Relaxed structures from a DFT study of F on O's site next to N on O's site in Al2O3 (R-3c)

They can include metastable forms and reference structures, such as a clean host or a free molecule. Learned potentials proposed many of the starting structures, and made any amorphous part.

A periodic cell (Al76FNO112, charge +2), relaxed in HSE06:
190
Lattice="4.7529 10.9763 -4.3267 7.1293 -9.6043 -4.3267 -11.8822 -1.372 -4.3267" pbc="T T T"
O -0.734 -1.504 -11.904
O 1.644 0.105 -11.892
O -0.927 1.363 -11.885
Al -0.003 -0.019 -11.064
Al 0.006 -2.76 -10.586
Al -2.372 1.371 -10.573
Al 2.374 1.371 -10.567
O -1.624 -5.412 -9.796
O -3.824 -4.134 -9.741
O 0.92 -4.127 -9.742
O -1.648 -2.878 -9.745
O 3.103 -2.863 -9.734
O -4.024 -1.265 -9.735
O 0.722 -1.271 -9.749
O 5.474 -1.258 -9.724
O -1.456 -0.008 -9.737
O 3.29 0.009 -9.705
O -4.015 1.254 -9.737
O 0.732 1.26 -9.718
O 5.464 1.264 -9.71
O -1.642 2.853 -9.729
O 3.104 2.857 -9.715
O -3.814 4.123 -9.735
O 0.929 4.114 -9.724
O -1.638 5.376 -9.726
Al -4.764 -5.489 -8.885
Al 0.006 -5.498 -8.901
Al -2.376 -1.386 -8.898
Al 2.367 -1.393 -8.91
Al 7.127 -1.362 -8.896
Al -4.713 2.744 -8.895
Al -0.003 2.745 -8.901
Al 4.751 2.758 -8.892
Al -2.374 6.856 -8.888
Al -4.76 -8.244 -8.361
Al -2.385 -4.114 -8.408
Al 2.37 -4.124 -8.416
Al -4.73 -0.003 -8.407
Al -0.03 -0.015 -8.439
Al 4.752 0.005 -8.399
Al 9.503 -0.003 -8.42
Al -2.363 4.123 -8.411
Al 2.382 4.134 -8.412
Al -4.753 8.222 -8.405
O -0.931 -9.608 -7.562
O -3.107 -8.348 -7.56
O -5.477 -6.75 -7.564
O -0.735 -6.757 -7.585
O -3.291 -5.501 -7.586
O 1.448 -5.501 -7.583
O -5.475 -4.232 -7.572
O -0.735 -4.24 -7.59
O 4.02 -4.223 -7.571
O -3.105 -2.633 -7.58
O 1.647 -2.642 -7.576
O 6.384 -2.621 -7.565
O -5.666 -1.375 -7.571
O -0.923 -1.38 -7.585
O 3.818 -1.355 -7.554
O 8.58 -1.381 -7.577
O 1.612 -0.161 -7.591
O -3.086 -0.11 -7.571
O 6.396 -0.106 -7.562
O -5.452 1.468 -7.57
O -0.694 1.485 -7.556
O 8.779 1.478 -7.573
O -3.281 2.747 -7.573
O 6.212 2.745 -7.573
O -5.474 3.994 -7.579
O -0.704 4.005 -7.565
O 8.773 4.002 -7.565
O -7.861 5.554 -7.595
O -3.096 5.599 -7.566
O 1.649 5.615 -7.573
O -5.679 6.847 -7.575
O -0.921 6.871 -7.566
O -3.109 8.12 -7.56
O 3.999 1.527 -7.493
O 1.506 2.756 -7.516
O 4.014 4.01 -7.516
Al 2.315 1.268 -6.856
Al 4.768 5.545 -6.781
Al -7.13 -6.861 -6.726
Al -2.373 -6.862 -6.726
Al 2.367 -6.866 -6.733
Al -4.746 -2.746 -6.731
Al -0.007 -2.749 -6.749
Al 4.742 -2.734 -6.72
Al 9.51 -2.733 -6.728
Al -7.086 1.3 -6.715
Al -2.365 1.377 -6.732
Al 7.146 1.364 -6.729
Al -4.749 5.481 -6.733
Al -0.004 5.513 -6.743
Al -2.381 9.601 -6.722
Al 0.002 -5.483 -6.258
Al -2.374 -1.36 -6.255
Al 2.375 -1.396 -6.253
Al -4.753 2.735 -6.258
Al 0.005 2.759 -6.252
Al 2.366 6.94 -6.309
Al 7.152 6.865 -6.256
Al 2.362 -9.603 -6.244
Al -4.75 -5.487 -6.242
Al 4.711 -5.464 -6.245
Al -7.133 -1.405 -6.231
Al 7.13 -1.376 -6.247
Al -9.532 2.737 -6.184
Al 4.856 2.8 -6.247
Al -2.383 6.865 -6.247
O -6.436 2.62 -5.453
O 5.549 4.281 -5.454
O 3.325 5.613 -5.48
O 3.089 -8.117 -5.407
O 0.908 -6.853 -5.401
O 5.627 -6.849 -5.379
O -1.643 -5.601 -5.409
O 3.085 -5.593 -5.413
O 7.835 -5.622 -5.419
O -8.772 -4.005 -5.406
O -4.018 -4.001 -5.415
O 0.727 -3.988 -5.428
O 5.475 -4.002 -5.406
O -6.204 -2.752 -5.403
O -1.449 -2.727 -5.428
O 3.298 -2.734 -5.406
O -8.786 -1.494 -5.397
O -4.024 -1.478 -5.41
O 0.74 -1.451 -5.41
O 5.483 -1.483 -5.406
O -6.409 0.098 -5.397
O -1.626 0.127 -5.414
O 3.126 0.197 -5.428
O -8.622 1.351 -5.425
O -3.828 1.374 -5.408
O 1.032 1.449 -5.384
O 5.675 1.392 -5.393
O -1.634 2.637 -5.406
O -4.033 4.218 -5.411
O 0.721 4.234 -5.391
O -1.461 5.485 -5.401
O 0.735 6.743 -5.402
O 5.501 6.773 -5.431
O 3.104 8.372 -5.423
O 0.915 9.61 -5.409
O 3.351 2.995 -4.779
Al 4.728 -8.24 -4.552
Al -2.367 -4.1 -4.598
Al 2.368 -4.107 -4.57
Al -9.523 -0.021 -4.551
Al -4.752 0.001 -4.562
Al 0.005 0.016 -4.556
Al 4.791 -0.009 -4.555
Al -2.397 4.104 -4.569
Al 2.303 4.478 -4.648
Al 4.75 8.236 -4.577
Al 4.82 5.499 -4.163
Al 2.38 -6.85 -4.092
Al -4.757 -2.733 -4.09
Al 0.007 -2.718 -4.106
Al 4.755 -2.75 -4.077
Al 2.424 1.293 -4.071
Al -7.141 1.36 -4.076
Al -2.388 1.374 -4.094
Al -0.087 5.508 -4.071
N 3.784 3.875 -3.518
O 1.654 -5.359 -3.267
O -0.92 -4.083 -3.287
O -3.105 -2.83 -3.258
O 1.651 -2.846 -3.256
O 4.022 -1.27 -3.25
O -0.723 -1.24 -3.25
O 3.836 -4.117 -3.246
O -5.487 -1.255 -3.236
O -3.304 0.012 -3.248
O 1.46 0.008 -3.238
O 4.024 1.199 -3.203
O -5.493 1.262 -3.247
O -0.732 1.269 -3.247
F 1.511 2.726 -3.152
O -3.11 2.858 -3.245
O -0.932 4.105 -3.231
O 1.6 5.352 -3.227
Al 2.379 -1.385 -2.392
Al -2.379 -1.34 -2.41
Al -0.154 2.719 -2.305
Al -0.007 -0.016 -1.908
O 0.922 -1.373 -1.081
O -1.657 -0.098 -1.083
O 0.695 1.48 -1.064

A periodic cell (Al76FNO112, charge +1, net moment 1 μB), relaxed in HSE06:
190
Lattice="4.7529 10.9763 -4.3267 7.1293 -9.6043 -4.3267 -11.8822 -1.372 -4.3267" pbc="T T T"
O -0.728 -1.484 -11.899
O 1.645 0.115 -11.901
O -0.925 1.371 -11.888
Al -0.001 -0.004 -11.054
Al 0.003 -2.742 -10.574
Al -2.379 1.373 -10.567
Al 2.378 1.37 -10.575
O -1.633 -5.341 -9.712
O -3.826 -4.123 -9.74
O 0.925 -4.113 -9.732
O 3.11 -2.86 -9.736
O -1.65 -2.847 -9.734
O -4.029 -1.261 -9.736
O 0.728 -1.26 -9.738
O 5.487 -1.266 -9.739
O -1.455 0.003 -9.732
O 3.3 -0.005 -9.744
O -4.029 1.261 -9.733
O 0.734 1.263 -9.727
O 5.482 1.256 -9.747
O -1.647 2.856 -9.728
O 3.105 2.855 -9.735
O -3.827 4.12 -9.73
O 0.925 4.112 -9.721
O -1.644 5.375 -9.728
Al -4.758 -5.484 -8.886
Al 0.018 -5.478 -8.876
Al -2.38 -1.366 -8.894
Al 2.38 -1.378 -8.905
Al 7.134 -1.376 -8.897
Al -4.747 2.748 -8.894
Al -0.002 2.741 -8.889
Al 4.757 2.738 -8.912
Al -2.375 6.859 -8.891
Al -4.756 -8.236 -8.369
Al -2.376 -4.104 -8.398
Al 2.381 -4.118 -8.413
Al -4.755 0.008 -8.415
Al -0.005 -0.005 -8.416
Al 4.763 -0.013 -8.427
Al 9.507 0.001 -8.416
Al -2.369 4.116 -8.405
Al 2.386 4.118 -8.407
Al -4.751 8.232 -8.41
O -0.926 -9.6 -7.582
O -3.105 -8.341 -7.568
O -5.478 -6.747 -7.564
O -0.732 -6.748 -7.577
O -3.297 -5.491 -7.573
O 1.456 -5.489 -7.571
O -5.481 -4.227 -7.572
O -0.727 -4.225 -7.564
O 4.03 -4.23 -7.571
O -3.112 -2.628 -7.572
O 1.647 -2.641 -7.572
O 6.407 -2.64 -7.57
O -5.687 -1.363 -7.575
O -0.925 -1.371 -7.571
O 3.834 -1.382 -7.582
O 8.587 -1.378 -7.576
O -3.108 -0.107 -7.573
O 1.647 -0.133 -7.584
O 6.406 -0.119 -7.576
O -5.494 1.489 -7.576
O -0.716 1.484 -7.567
O 4.037 1.474 -7.596
O 8.777 1.481 -7.569
O -3.297 2.744 -7.57
O 6.212 2.744 -7.578
O -5.479 4.006 -7.564
O -0.709 3.998 -7.56
O 4.037 4.017 -7.578
O 8.774 4.003 -7.564
O -7.858 5.598 -7.566
O -3.098 5.598 -7.566
O 1.656 5.599 -7.561
O -5.673 6.861 -7.569
O -0.916 6.859 -7.568
O -3.102 8.12 -7.575
O 1.496 2.737 -7.527
Al 2.404 1.31 -6.776
Al -7.132 -6.859 -6.722
Al -2.373 -6.858 -6.722
Al 2.37 -6.866 -6.73
Al -4.759 -2.741 -6.731
Al -0.007 -2.743 -6.729
Al 4.758 -2.743 -6.731
Al 9.509 -2.721 -6.722
Al -7.142 1.371 -6.741
Al -2.375 1.374 -6.732
Al 7.13 1.366 -6.733
Al -4.748 5.492 -6.727
Al 0.006 5.491 -6.728
Al 4.763 5.509 -6.737
Al -2.377 9.605 -6.74
Al 2.376 -9.607 -6.255
Al -7.135 -1.38 -6.252
Al -2.385 -1.371 -6.252
Al 2.371 -1.412 -6.264
Al 7.131 -1.373 -6.252
Al 4.778 2.765 -6.286
Al 2.377 6.895 -6.268
Al -4.751 -5.488 -6.24
Al 0 -5.485 -6.243
Al 4.722 -5.47 -6.244
Al -4.759 2.743 -6.249
Al 0.014 2.734 -6.239
Al -9.477 2.822 -6.159
Al -2.371 6.857 -6.25
Al 7.138 6.865 -6.245
O 3.099 -8.121 -5.409
O 0.919 -6.861 -5.413
O 5.645 -6.847 -5.38
O -1.65 -5.6 -5.408
O 3.093 -5.599 -5.404
O 7.859 -5.61 -5.42
O -8.774 -3.999 -5.407
O -4.025 -4.004 -5.407
O 0.727 -4.004 -5.405
O 5.482 -4.007 -5.406
O 3.301 -2.756 -5.409
O -6.211 -2.745 -5.412
O -1.46 -2.74 -5.411
O -8.784 -1.476 -5.416
O -4.034 -1.482 -5.414
O 0.725 -1.488 -5.41
O 5.486 -1.49 -5.411
O -6.423 0.117 -5.423
O -1.659 0.112 -5.407
O 3.113 0.065 -5.435
O 0.914 1.345 -5.4
O -8.62 1.378 -5.433
O -3.839 1.374 -5.41
O 5.67 1.375 -5.419
O -6.419 2.635 -5.414
O -1.644 2.629 -5.404
O -4.026 4.224 -5.405
O 0.745 4.213 -5.369
O 5.485 4.247 -5.404
O -1.446 5.478 -5.402
O 3.325 5.561 -5.415
O 0.739 6.738 -5.399
O 5.495 6.763 -5.404
O 3.107 8.359 -5.411
O 0.921 9.603 -5.411
N 3.102 2.672 -5.342
Al 4.736 -8.239 -4.552
Al -2.375 -4.113 -4.573
Al 2.372 -4.116 -4.56
Al -9.516 -0.002 -4.564
Al -4.764 0 -4.574
Al -0.026 -0.019 -4.567
Al 4.77 -0.008 -4.58
Al -2.381 4.107 -4.568
Al 2.421 4.256 -4.608
Al 4.755 8.24 -4.566
Al 2.374 1.262 -4.176
Al 2.376 -6.857 -4.087
Al -4.755 -2.743 -4.089
Al 0.002 -2.744 -4.09
Al 4.75 -2.746 -4.084
Al -7.131 1.376 -4.088
Al -2.39 1.371 -4.089
Al -0.015 5.48 -4.077
Al 4.78 5.507 -4.084
O -0.92 -4.105 -3.253
O -5.485 -1.259 -3.255
O -5.485 1.26 -3.253
O 3.989 1.278 -3.282
O 1.653 -5.372 -3.244
O 3.834 -4.115 -3.24
O -3.106 -2.85 -3.246
O 1.65 -2.853 -3.245
O -0.731 -1.257 -3.246
O 4.022 -1.253 -3.25
O -3.304 0.002 -3.247
O 1.448 -0.004 -3.246
O -0.74 1.264 -3.234
F 1.553 2.749 -3.191
O -3.107 2.856 -3.241
O -0.918 4.1 -3.23
O 3.783 4.12 -3.232
O 1.649 5.33 -3.225
Al -2.382 -1.362 -2.404
Al 2.376 -1.377 -2.399
Al -0.121 2.726 -2.314
Al -0.007 -0.01 -1.918
O 0.922 -1.368 -1.081
O -1.653 -0.103 -1.079
O 0.706 1.489 -1.079

A periodic cell (Al76FNO112), relaxed in HSE06:
190
Lattice="4.7529 10.9763 -4.3267 7.1293 -9.6043 -4.3267 -11.8822 -1.372 -4.3267" pbc="T T T"
O -0.726 -1.479 -11.898
O 1.651 0.109 -11.893
O -0.923 1.377 -11.904
Al 0 0 -11.053
Al 0.003 -2.742 -10.569
Al -2.381 1.373 -10.58
Al 2.376 1.369 -10.569
O 3.098 -2.85 -9.753
O -1.645 -5.375 -9.736
O -3.824 -4.118 -9.734
O 0.915 -4.109 -9.73
O -1.648 -2.852 -9.733
O -4.024 -1.261 -9.737
O 0.725 -1.255 -9.732
O 5.483 -1.263 -9.734
O -1.457 0.005 -9.735
O 3.297 0 -9.735
O -4.029 1.26 -9.739
O 0.723 1.264 -9.733
O 5.479 1.258 -9.735
O -1.652 2.855 -9.736
O 3.099 2.853 -9.732
O -3.834 4.114 -9.736
O 0.92 4.118 -9.733
O -1.651 5.376 -9.732
Al -4.743 -5.489 -8.884
Al 0.011 -5.482 -8.894
Al -2.376 -1.37 -8.893
Al 2.377 -1.378 -8.892
Al 7.133 -1.342 -8.892
Al -4.76 2.744 -8.902
Al -0.004 2.746 -8.892
Al 4.747 2.74 -8.894
Al -2.377 6.861 -8.891
Al -4.752 -8.225 -8.381
Al -2.372 -4.114 -8.412
Al 2.415 -4.113 -8.356
Al -4.754 -0.004 -8.417
Al 0 0.003 -8.408
Al 4.747 0 -8.41
Al 9.513 0.009 -8.412
Al -2.384 4.115 -8.415
Al 2.376 4.115 -8.414
Al -4.752 8.226 -8.408
O -0.92 -9.605 -7.57
O -3.103 -8.347 -7.566
O -5.477 -6.752 -7.558
O -0.736 -6.752 -7.575
O -3.296 -5.49 -7.573
O 1.44 -5.504 -7.571
N 4.093 -4.286 -7.581
O -5.477 -4.228 -7.566
O -0.73 -4.226 -7.568
O -3.103 -2.631 -7.572
O 1.64 -2.619 -7.566
O 6.443 -2.631 -7.581
O -5.672 -1.375 -7.575
O -0.924 -1.366 -7.568
O 3.828 -1.357 -7.569
O 8.595 -1.361 -7.573
O -3.106 -0.11 -7.572
O 1.644 -0.105 -7.569
O 6.403 -0.11 -7.575
O -5.488 1.478 -7.577
O -0.733 1.49 -7.562
O 4.021 1.486 -7.571
O 8.779 1.489 -7.574
O -3.3 2.738 -7.58
O 1.452 2.748 -7.567
O 6.204 2.74 -7.569
O -5.492 4 -7.589
O -0.729 4.002 -7.578
O 4.02 4.004 -7.57
O 8.779 4.007 -7.577
O -7.86 5.602 -7.573
O -3.104 5.597 -7.567
O 1.651 5.602 -7.578
O -5.678 6.859 -7.572
O -0.92 6.864 -7.578
O -3.101 8.121 -7.573
Al 4.753 -2.78 -6.78
Al 0 5.489 -6.767
Al -7.133 -6.857 -6.728
Al -2.375 -6.86 -6.728
Al 2.372 -6.87 -6.736
Al -4.752 -2.745 -6.733
Al -0.001 -2.741 -6.73
Al 9.51 -2.736 -6.727
Al -7.135 1.364 -6.73
Al -2.384 1.376 -6.728
Al 2.372 1.371 -6.731
Al 7.13 1.37 -6.731
Al -4.767 5.484 -6.719
Al 4.748 5.486 -6.729
Al -2.376 9.602 -6.729
Al 2.374 -9.602 -6.254
Al 0 -5.492 -6.252
Al -7.127 -1.377 -6.253
Al -2.376 -1.366 -6.251
Al -4.775 2.727 -6.273
Al 4.751 2.739 -6.251
Al 2.39 6.87 -6.262
Al -4.755 -5.485 -6.246
Al 4.634 -5.444 -6.203
Al 2.386 -1.38 -6.248
Al 7.13 -1.377 -6.249
Al -9.493 2.749 -6.247
Al -0.004 2.753 -6.244
Al -2.378 6.857 -6.243
Al 7.124 6.858 -6.245
O -4.077 4.206 -5.465
O 3.099 -8.124 -5.408
O 0.906 -6.872 -5.408
O 5.678 -6.829 -5.441
O -1.65 -5.6 -5.41
O 3.052 -5.621 -5.362
O 7.869 -5.614 -5.405
O -8.778 -4.008 -5.406
O -4.023 -4.003 -5.409
O 0.721 -4.003 -5.406
O 5.51 -4.025 -5.382
O -6.206 -2.744 -5.408
O -1.457 -2.737 -5.408
O 3.295 -2.741 -5.385
O -8.776 -1.488 -5.406
O -4.024 -1.481 -5.411
O 0.728 -1.48 -5.404
O 5.484 -1.493 -5.418
O -6.402 0.108 -5.41
O -1.646 0.126 -5.404
O 3.103 0.112 -5.405
O -8.589 1.365 -5.408
O -3.832 1.374 -5.416
O 0.92 1.38 -5.403
O 5.673 1.366 -5.411
O -6.413 2.626 -5.415
O 3.105 2.63 -5.406
O -1.647 2.672 -5.377
O 0.742 4.24 -5.408
O 5.473 4.223 -5.411
O -1.415 5.473 -5.424
O 3.295 5.491 -5.41
O 5.475 6.749 -5.407
O 0.741 6.779 -5.43
O 3.108 8.352 -5.412
O 0.925 9.614 -5.411
Al 4.751 -8.219 -4.578
Al -2.375 -4.114 -4.574
Al 2.362 -4.105 -4.554
Al -9.495 -0.01 -4.553
Al -4.751 0.002 -4.57
Al 0.007 0.003 -4.568
Al 4.756 -0.012 -4.573
Al 2.387 4.111 -4.567
Al -2.494 4.156 -4.618
Al 4.753 8.23 -4.56
Al 0.062 5.572 -4.169
Al 2.36 -6.862 -4.078
Al 4.758 -2.751 -4.104
Al -4.752 -2.739 -4.091
Al -0.003 -2.741 -4.089
Al -7.132 1.374 -4.088
Al -2.369 1.374 -4.08
Al 2.384 1.364 -4.089
Al 4.75 5.491 -4.089
O -3.101 -2.852 -3.251
O -3.296 -0.004 -3.25
O -5.482 1.257 -3.25
F -0.712 4.086 -3.255
O 1.651 5.382 -3.252
O 1.638 -5.376 -3.232
O -0.922 -4.114 -3.247
O 3.829 -4.118 -3.242
O 1.641 -2.855 -3.237
O -5.48 -1.261 -3.245
O -0.729 -1.256 -3.244
O 4.032 -1.264 -3.244
O 1.458 -0.003 -3.24
O -0.712 1.268 -3.237
O 4.027 1.255 -3.245
O -3.081 2.816 -3.229
O 1.656 2.845 -3.233
O 3.828 4.114 -3.246
Al -2.381 -1.369 -2.406
Al 2.386 -1.377 -2.402
Al 0.066 2.661 -2.324
Al 0.001 -0.031 -1.921
O 0.924 -1.379 -1.078
O -1.647 -0.104 -1.084
O 0.729 1.458 -1.059

A periodic cell (Al76FNO112, charge +2), relaxed in DD-r2SCAN (32.2% exact exchange):
190
Lattice="4.7188 10.8976 -4.2966 7.0782 -9.5354 -4.2966 -11.797 -1.3622 -4.2966" pbc="T T T"
O -0.728 -1.493 -11.82
O 1.632 0.103 -11.808
O -0.919 1.352 -11.802
Al -0.003 -0.02 -10.985
Al 0.006 -2.741 -10.512
Al -2.354 1.36 -10.499
Al 2.358 1.36 -10.494
O -1.612 -5.375 -9.726
O -3.797 -4.106 -9.673
O 0.913 -4.099 -9.674
O -1.635 -2.858 -9.677
O 3.081 -2.843 -9.665
O -3.995 -1.258 -9.667
O 0.718 -1.263 -9.68
O 5.435 -1.251 -9.655
O -1.446 -0.009 -9.668
O -3.986 1.244 -9.668
O -1.63 2.83 -9.661
O -3.787 4.092 -9.667
O 0.922 4.083 -9.655
O -1.626 5.337 -9.658
O 3.266 0.008 -9.637
O 0.728 1.25 -9.65
O 5.425 1.255 -9.642
O 3.083 2.834 -9.647
Al -4.73 -5.451 -8.822
Al 0.007 -5.46 -8.837
Al -2.358 -1.377 -8.835
Al 2.351 -1.384 -8.846
Al 7.076 -1.353 -8.832
Al -4.679 2.723 -8.832
Al -0.002 2.724 -8.836
Al 4.718 2.737 -8.827
Al -2.357 6.806 -8.824
Al 2.354 -4.096 -8.358
Al -0.028 -0.016 -8.38
Al 9.435 -0.004 -8.361
Al -2.346 4.092 -8.352
Al 2.365 4.103 -8.354
Al -4.726 -8.186 -8.304
Al -2.367 -4.086 -8.35
Al -4.696 -0.005 -8.349
Al 4.718 0.005 -8.339
Al -4.718 8.162 -8.347
O -0.923 -9.54 -7.509
O -3.085 -8.289 -7.507
O -5.438 -6.704 -7.51
O -0.73 -6.71 -7.531
O -3.266 -5.462 -7.532
O 1.438 -5.462 -7.53
O -5.435 -4.202 -7.518
O -0.73 -4.21 -7.536
O 3.992 -4.193 -7.518
O -3.082 -2.616 -7.526
O 1.636 -2.625 -7.522
O 6.339 -2.604 -7.511
O -5.624 -1.367 -7.517
O -0.915 -1.372 -7.531
O 8.52 -1.373 -7.524
O 3.792 -1.346 -7.5
O 1.601 -0.16 -7.536
O -3.064 -0.11 -7.518
O 6.35 -0.106 -7.509
O -5.414 1.455 -7.516
O -0.689 1.473 -7.502
O 8.716 1.465 -7.519
O -3.256 2.726 -7.519
O 1.495 2.735 -7.464
O 6.168 2.724 -7.518
O -5.435 3.965 -7.526
O -0.7 3.976 -7.512
O 3.985 3.981 -7.463
O 8.71 3.973 -7.512
O -7.805 5.513 -7.542
O -3.074 5.557 -7.512
O 1.637 5.573 -7.519
O -5.637 6.797 -7.522
O -0.913 6.82 -7.512
O -3.087 8.061 -7.507
O 3.97 1.514 -7.439
Al 2.298 1.259 -6.804
Al -7.078 -6.813 -6.677
Al -2.355 -6.814 -6.678
Al 2.351 -6.818 -6.684
Al -4.711 -2.727 -6.683
Al -0.006 -2.73 -6.7
Al 4.709 -2.716 -6.672
Al 9.442 -2.715 -6.68
Al -7.034 1.287 -6.666
Al -2.348 1.366 -6.684
Al 7.094 1.354 -6.68
Al -4.715 5.44 -6.685
Al -0.004 5.472 -6.695
Al 4.734 5.504 -6.733
Al -2.364 9.531 -6.673
Al 2.35 6.889 -6.264
Al 2.346 -9.535 -6.2
Al -4.716 -5.449 -6.199
Al 0.002 -5.445 -6.214
Al 4.678 -5.427 -6.201
Al -7.081 -1.396 -6.187
Al -2.356 -1.351 -6.211
Al 2.359 -1.386 -6.209
Al 7.079 -1.367 -6.203
Al -4.718 2.715 -6.215
Al 0.005 2.738 -6.208
Al 4.818 2.778 -6.2
Al -2.366 6.815 -6.204
Al 7.101 6.815 -6.213
Al -9.465 2.716 -6.14
O 3.067 -8.061 -5.368
O 0.901 -6.805 -5.363
O -1.63 -5.561 -5.371
O 3.064 -5.553 -5.375
O 7.779 -5.583 -5.381
O -8.708 -3.978 -5.367
O -3.988 -3.975 -5.376
O 0.723 -3.961 -5.389
O 5.436 -3.976 -5.368
O -6.16 -2.734 -5.364
O -1.438 -2.708 -5.389
O 3.274 -2.716 -5.367
O -8.722 -1.484 -5.359
O -3.994 -1.468 -5.372
O 5.445 -1.473 -5.367
O 0.736 -1.441 -5.372
O -6.362 0.095 -5.358
O -1.614 0.125 -5.375
O 3.103 0.194 -5.389
O -8.56 1.34 -5.388
O -3.801 1.363 -5.37
O 5.634 1.381 -5.353
O -6.389 2.6 -5.414
O -1.623 2.617 -5.368
O -4.003 4.186 -5.373
O 0.717 4.201 -5.352
O 5.51 4.249 -5.415
O -1.45 5.445 -5.363
O 3.301 5.571 -5.441
O 0.731 6.694 -5.363
O 5.462 6.725 -5.392
O 3.083 8.31 -5.385
O 0.908 9.54 -5.37
O 5.587 -6.801 -5.342
O 1.023 1.439 -5.344
O 3.328 2.968 -4.752
Al -2.35 -4.072 -4.564
Al 2.288 4.44 -4.616
Al 4.694 -8.182 -4.519
Al 2.351 -4.078 -4.537
Al -9.454 -0.022 -4.518
Al -4.717 -0.001 -4.529
Al 0.006 0.015 -4.523
Al 4.756 -0.01 -4.522
Al -2.379 4.074 -4.536
Al 4.716 8.177 -4.544
Al 2.363 -6.802 -4.063
Al -4.723 -2.715 -4.061
Al 0.007 -2.699 -4.077
Al -2.37 1.363 -4.065
Al 4.788 5.461 -4.136
Al 4.721 -2.731 -4.049
Al -7.089 1.349 -4.048
Al 2.407 1.286 -4.041
Al -0.085 5.467 -4.043
N 3.757 3.844 -3.495
O -0.912 -4.055 -3.263
O 1.642 -5.323 -3.244
O 3.809 -4.089 -3.222
O -3.083 -2.811 -3.234
O 1.64 -2.825 -3.232
O 3.993 -1.263 -3.226
O -5.447 -1.248 -3.213
O -0.718 -1.233 -3.227
O -3.279 0.011 -3.224
O 1.451 0.008 -3.214
O 3.995 1.189 -3.179
O -5.454 1.253 -3.223
O -0.726 1.259 -3.224
O -3.088 2.835 -3.221
O -0.923 4.074 -3.208
O 1.589 5.31 -3.204
F 1.503 2.706 -3.129
Al 2.362 -1.375 -2.373
Al -2.362 -1.332 -2.392
Al -0.15 2.698 -2.289
Al -0.006 -0.016 -1.895
O 0.915 -1.363 -1.073
O -1.644 -0.098 -1.075
O 0.692 1.468 -1.058
